Relaxed structures: Fm-3m TaN(100) on P-43m Cu3VSe4(110)

9 cells of TaN(100) on 2 of Cu3VSe4(110), with [02-1] along [1-11]; the film is strained by +3.2% and −2.7% in the plane and +0.2% along its normal. The learned potential PET-MAD placed the film on the substrate, for up to three pairs of terminations. DFT then relaxed up to 6 Å on each side of the interface, with the rest of the substrate held and the rest of the film rigid, and the same atoms of each slab alone.

The interface (36 Cu, 54 N, 48 Se, 54 Ta and 12 V atoms), relaxed in r2SCAN+rVV10:
204
Lattice="5.5464 7.8438 0 -5.5464 7.8438 0 0 0 50.4" pbc="T T F"
Se -1.436 7.862 6.701
Se 4.11 7.862 6.701
Cu -2.455 9.85 7.162
Cu 3.091 9.85 7.162
Se -4.083 5.954 8.559
Se 1.463 5.954 8.559
V -2.786 7.822 8.637
Cu -0.004 7.845 8.609
V 2.76 7.822 8.637
Cu 5.542 7.845 8.609
Se 1.378 1.976 8.685
Se 1.378 9.82 8.685
Se -1.419 7.818 10.545
Se 4.127 7.818 10.545
Se -1.419 3.928 10.639
Cu -2.814 5.874 10.574
Cu 2.732 5.874 10.574
Cu -2.753 9.796 10.605
Cu 2.793 9.796 10.605
Se -1.419 11.772 10.639
Se 1.415 2.002 12.556
V -2.773 3.922 12.556
Cu 0 3.922 12.556
V 2.773 3.922 12.556
Se -4.131 5.842 12.556
Se 1.415 5.842 12.556
Se 1.415 9.845 12.556
Cu 0 11.766 12.556
Se -1.415 3.922 14.476
Cu -2.773 5.883 14.517
Cu 2.773 5.883 14.517
Cu -2.773 9.805 14.517
Cu 2.773 9.805 14.517
Se -1.415 11.766 14.476
Se -1.415 7.844 14.557
Se 4.131 7.844 14.557
Cu 0 0 16.478
Se -4.131 5.923 16.478
Se 1.415 5.923 16.478
V -2.773 7.844 16.478
Cu 0 7.844 16.478
V 2.773 7.844 16.478
Se -4.131 9.764 16.478
Se 1.415 9.764 16.478
Cu -2.773 5.883 18.439
Cu 2.773 5.883 18.439
Se -1.415 7.844 18.398
Se 4.131 7.844 18.398
Cu -2.773 9.805 18.439
Cu 2.773 9.805 18.439
Se -1.415 3.922 18.479
Se -1.415 11.766 18.479
Se 1.415 2.002 20.4
V -2.773 3.922 20.4
Cu 0 3.922 20.4
V 2.773 3.922 20.4
Se -4.131 5.842 20.4
Se 1.415 5.842 20.4
Se 1.415 9.845 20.4
Cu 0 11.766 20.4
Se -1.415 3.922 22.32
Se -1.415 11.766 22.32
Cu -2.773 5.883 22.36
Cu 2.773 5.883 22.36
Se -1.415 7.844 22.401
Se 4.131 7.844 22.401
Cu -2.773 9.805 22.36
Cu 2.773 9.805 22.36
Cu 0 0 24.322
Se -4.131 5.923 24.322
Se 1.415 5.923 24.322
V -2.773 7.844 24.322
Cu 0 7.844 24.322
V 2.773 7.844 24.322
Se -4.131 9.764 24.322
Se 1.415 9.764 24.322
Se -1.452 4.003 26.199
Se -1.412 7.842 26.245
Se 4.148 7.866 26.231
Cu -2.749 9.793 26.219
Se -1.38 11.76 26.214
Cu -2.835 5.935 26.332
Cu 2.821 5.904 26.291
Cu 2.797 9.833 26.262
Cu 0.092 4.075 27.989
Se 1.33 2.038 28.08
V -2.779 11.659 28.096
Cu 0.083 11.683 28.112
V -2.728 3.922 28.196
Se 1.574 9.829 28.298
Se 1.638 5.888 28.423
Se 1.415 13.669 28.421
Se -1.212 3.913 29.941
Se -1.44 11.121 29.868
Cu 3.004 5.397 30.26
Cu -3.244 5.325 30.523
N 3.662 5.79 32.066
N -5.082 7.673 32.146
N 1.839 8.331 32.148
N -0.714 6.706 32.218
N -2.44 9.243 32.229
N 1.255 3.991 32.266
N -3.125 4.803 32.44
N 0.057 10.984 32.392
N -1.249 2.31 32.491
Ta -0.894 4.609 32.5
Ta 1.453 6.198 32.517
Ta -2.971 7.227 32.504
Ta -0.259 8.726 32.543
Ta -2.085 11.369 32.504
Ta 0.255 13.369 32.515
Ta 0.925 1.89 32.582
Ta 3.937 7.907 32.558
Ta 2.117 10.428 32.614
Ta 3.679 5.818 34.445
Ta 1.154 4.105 34.486
Ta -2.973 5.054 34.538
Ta -0.723 6.613 34.516
Ta -4.95 7.509 34.477
Ta 1.83 8.493 34.509
Ta -2.516 9.417 34.509
Ta -0.186 11.091 34.541
Ta -1.428 2.228 34.612
N -0.376 8.844 34.638
N 0.804 1.891 34.686
N -0.929 4.38 34.715
N 1.513 6.267 34.654
N -2.796 7.223 34.663
N 3.995 7.933 34.697
N 2.001 10.735 34.709
N 0.354 13.172 34.673
N -2.297 11.565 34.754
N 1.214 4.014 36.715
N -3.09 4.883 36.717
N 3.7 5.751 36.666
N -0.617 6.621 36.695
N -4.938 7.494 36.688
N 1.835 8.362 36.699
N -2.479 9.246 36.71
N -0.051 10.982 36.736
N -1.263 2.267 36.776
Ta 2.103 10.552 36.946
Ta 0.913 1.822 36.967
Ta -0.921 4.44 36.974
Ta 1.552 6.188 36.964
Ta -2.789 7.065 36.967
Ta 3.997 7.906 36.971
Ta -0.315 8.781 36.964
Ta -2.2 11.423 36.968
Ta 0.305 13.155 36.961
Ta -1.468 2.618 38.932
Ta 0.997 4.361 38.932
Ta -3.317 5.233 38.932
Ta 3.462 6.104 38.932
Ta -0.851 6.976 38.932
Ta -5.165 7.847 38.932
Ta 1.614 8.719 38.932
Ta -2.7 9.591 38.932
Ta -0.235 11.334 38.932
N 0.684 2.19 39.126
N -1.165 4.804 39.126
N 1.3 6.547 39.126
N -3.013 7.419 39.126
N 3.765 8.29 39.126
N -0.548 9.162 39.126
N 1.917 10.905 39.126
N -2.397 11.777 39.126
N 0.068 13.52 39.126
N -1.422 2.552 41.138
N 1.043 4.295 41.138
N -3.271 5.166 41.138
N 3.508 6.038 41.138
N -0.806 6.91 41.138
N -5.12 7.781 41.138
N 1.659 8.653 41.138
N -2.655 9.524 41.138
N -0.19 11.267 41.138
Ta 0.731 2.123 41.379
Ta -1.118 4.737 41.379
Ta 1.347 6.481 41.379
Ta -2.967 7.352 41.379
Ta 3.812 8.223 41.379
Ta -0.502 9.095 41.379
Ta 1.963 10.838 41.379
Ta -2.351 11.71 41.379
Ta 0.114 13.453 41.379
Ta -1.498 2.667 43.303
Ta 0.967 4.41 43.303
Ta -3.347 5.282 43.303
Ta 3.432 6.154 43.303
Ta -0.882 7.025 43.303
Ta -5.196 7.896 43.303
Ta 1.583 8.768 43.303
Ta -2.731 9.64 43.303
Ta -0.265 11.383 43.303
N 0.659 2.231 43.657
N -1.189 4.845 43.657
N 1.276 6.588 43.657
N -3.038 7.46 43.657
N 3.741 8.332 43.657
N -0.573 9.203 43.657
N 1.892 10.946 43.657
N -2.422 11.818 43.657
N 0.043 13.561 43.657

The strained slab of Fm-3m TaN(100) alone (54 N and 54 Ta atoms), relaxed in r2SCAN+rVV10:
108
Lattice="5.5464 7.8438 0 -5.5464 7.8438 0 0 0 25.6" pbc="T T F"
N -1.279 1.996 7.103
N 1.186 3.739 7.09
N -3.126 4.624 7.106
N 3.654 5.485 7.081
N -0.658 6.359 7.114
N -4.972 7.234 7.081
N 1.805 8.099 7.112
N -2.507 8.98 7.088
N -0.045 10.726 7.103
Ta 0.891 1.556 7.472
Ta -0.962 4.166 7.479
Ta 1.512 5.905 7.477
Ta -2.817 6.802 7.478
Ta 3.975 7.652 7.473
Ta -0.348 8.536 7.482
Ta 2.115 10.278 7.482
Ta -2.197 11.149 7.474
Ta 0.266 12.905 7.475
Ta -1.369 2.137 9.403
Ta 1.1 3.871 9.399
Ta -3.206 4.739 9.405
Ta 3.568 5.61 9.398
Ta -0.747 6.496 9.407
Ta -5.066 7.348 9.399
Ta 1.709 8.235 9.406
Ta -2.603 9.092 9.4
Ta -0.131 10.841 9.404
N 0.78 1.696 9.591
N -1.059 4.327 9.602
N 1.405 6.062 9.595
N -2.912 6.924 9.601
N 3.862 7.806 9.59
N -0.454 8.68 9.607
N 2.016 10.421 9.607
N -2.294 11.279 9.595
N 0.175 13.02 9.597
N -1.319 2.037 11.6
N 1.147 3.779 11.598
N -3.165 4.65 11.602
N 3.612 5.522 11.596
N -0.701 6.395 11.603
N -5.018 7.266 11.596
N 1.763 8.136 11.603
N -2.552 9.009 11.598
N -0.087 10.754 11.601
Ta 0.84 1.592 11.857
Ta -1.005 4.208 11.86
Ta 1.46 5.948 11.859
Ta -2.857 6.824 11.859
Ta 3.922 7.693 11.857
Ta -0.392 8.569 11.86
Ta 2.073 10.307 11.861
Ta -2.242 11.18 11.858
Ta 0.226 12.927 11.858
Ta -1.544 2.393 13.824
Ta 0.921 4.136 13.824
Ta -3.393 5.008 13.824
Ta 3.386 5.879 13.824
Ta -0.928 6.751 13.824
Ta -5.242 7.622 13.824
Ta 1.537 8.494 13.824
Ta -2.776 9.366 13.824
Ta -0.311 11.109 13.824
N 0.608 1.965 14.017
N -1.241 4.579 14.017
N 1.224 6.322 14.017
N -3.09 7.194 14.017
N 3.689 8.066 14.017
N -0.625 8.937 14.017
N 1.84 10.68 14.017
N -2.473 11.552 14.017
N -0.008 13.295 14.017
N -1.499 2.327 16.029
N 0.966 4.07 16.029
N -3.348 4.941 16.029
N 3.431 5.813 16.029
N -0.882 6.684 16.029
N -5.196 7.556 16.029
N 1.583 8.428 16.029
N -2.731 9.299 16.029
N -0.266 11.042 16.029
Ta 0.654 1.898 16.27
Ta -1.194 4.512 16.27
Ta 1.271 6.255 16.27
Ta -3.043 7.127 16.27
Ta 3.736 7.998 16.27
Ta -0.578 8.87 16.27
Ta 1.887 10.613 16.27
Ta -2.427 11.485 16.27
Ta 0.038 13.228 16.27
Ta -1.574 2.442 18.194
Ta 0.891 4.185 18.194
Ta -3.423 5.057 18.194
Ta 3.356 5.928 18.194
Ta -0.958 6.8 18.194
Ta -5.272 7.671 18.194
Ta 1.507 8.543 18.194
Ta -2.807 9.415 18.194
Ta -0.342 11.158 18.194
N 0.583 2.006 18.548
N -1.266 4.62 18.548
N 1.199 6.363 18.548
N -3.115 7.235 18.548
N 3.664 8.107 18.548
N -0.65 8.978 18.548
N 1.816 10.721 18.548
N -2.498 11.593 18.548
N -0.033 13.336 18.548
